Relaxed crystal structures

Nb2FeCo3Sb3 (Imm2), relaxed in r2SCAN:
{"group": "Imm2", "cell": {"a": 4.128, "b": 12.611, "c": 5.909}, "sites": [["Fe", "2a", 0, 0, 0], ["Nb", "4d", 0, 0.3314, 0.0175], ["Co", "4d", 0, 0.1752, 0.2757], ["Co", "2b", 0, 0.5, 0.2437], ["Sb", "2a", 0, 0, 0.4968], ["Sb", "4d", 0, 0.3424, 0.5174]]}

Nb2MnCo2NiSb3 (Imm2), relaxed in r2SCAN:
{"group": "Imm2", "cell": {"a": 4.169, "b": 12.656, "c": 5.936}, "sites": [["Mn", "2a", 0, 0, 0], ["Nb", "4d", 0, 0.3298, -0.0034], ["Co", "4d", 0, 0.174, 0.2579], ["Ni", "2b", 0, 0.5, 0.231], ["Sb", "2a", 0, 0, 0.4892], ["Sb", "4d", 0, 0.3406, 0.499]]}

V2MnCo2NiSb3 (Imm2), relaxed in r2SCAN:
{"group": "Imm2", "cell": {"a": 4.073, "b": 12.504, "c": 5.823}, "sites": [["Mn", "2a", 0, 0, 0], ["V", "4d", 0, 0.3309, -0.0068], ["Co", "4d", 0, 0.1722, 0.2615], ["Ni", "2b", 0, 0.5, 0.2363], ["Sb", "2a", 0, 0, 0.4917], ["Sb", "4d", 0, 0.3365, 0.4978]]}

TaVMnCo2NiSb3 (Cm), relaxed in r2SCAN:
{"group": "Cm", "cell": {"a": 13.855, "b": 4.137, "c": 5.911, "beta": 115.27}, "sites": [["Mn", "2a", 0, 0, 0], ["V", "2a", 0.3284, 0, 0.3355], ["Ta", "2a", 0.6681, 0, 0.6704], ["Co", "2a", 0.1698, 0, 0.907], ["Co", "2a", 0.8232, 0, 0.5747], ["Ni", "2a", 0.5011, 0, 0.2664], ["Sb", "2a", -0.0065, 0, 0.5026], ["Sb", "2a", 0.3383, 0, 0.8415], ["Sb", "2a", 0.6633, 0, 0.1626]]}
